Relaxed structures from a DFT study of these cases:
- a (001) superlattice of rock-salt MgO and CaO; 2 and 2 cation planes in turn, stress-free
- rock-salt CaO; stress-free

They can include metastable forms, forms that only their symmetry keeps from distorting, and reference structures, such as a clean host or a free molecule. Many lattices were held, and may come from another functional. Learned potentials proposed many of the starting structures, and made any amorphous part.

A crystal, started in the rock salt structure (CaMgO2), relaxed in PBEsol with the lattice free:
{"group": "P4/nmm", "origin": 2, "cell": {"a": 3.232, "c": 8.916}, "sites": [["Ca", "2c", 0.25, 0.25, 0.8636], ["Mg", "2c", 0.25, 0.25, 0.3848], ["O", "2c", 0.25, 0.25, 0.1425], ["O", "2c", 0.25, 0.25, 0.6112]]}

A crystal, started in the rock salt structure (CaMgO2), relaxed in r2SCAN+rVV10 with the lattice free:
{"group": "P4/nmm", "origin": 2, "cell": {"a": 3.231, "c": 8.902}, "sites": [["Ca", "2c", 0.25, 0.25, 0.8636], ["Mg", "2c", 0.25, 0.25, 0.3853], ["O", "2c", 0.25, 0.25, 0.1435], ["O", "2c", 0.25, 0.25, 0.6106]]}

A crystal, started in the rock salt structure (CaMgO2), relaxed in LDA with the lattice free:
{"group": "P4/nmm", "origin": 2, "cell": {"a": 3.194, "c": 8.809}, "sites": [["Ca", "2c", 0.25, 0.25, 0.8642], ["Mg", "2c", 0.25, 0.25, 0.3844], ["O", "2c", 0.25, 0.25, 0.1422], ["O", "2c", 0.25, 0.25, 0.6114]]}
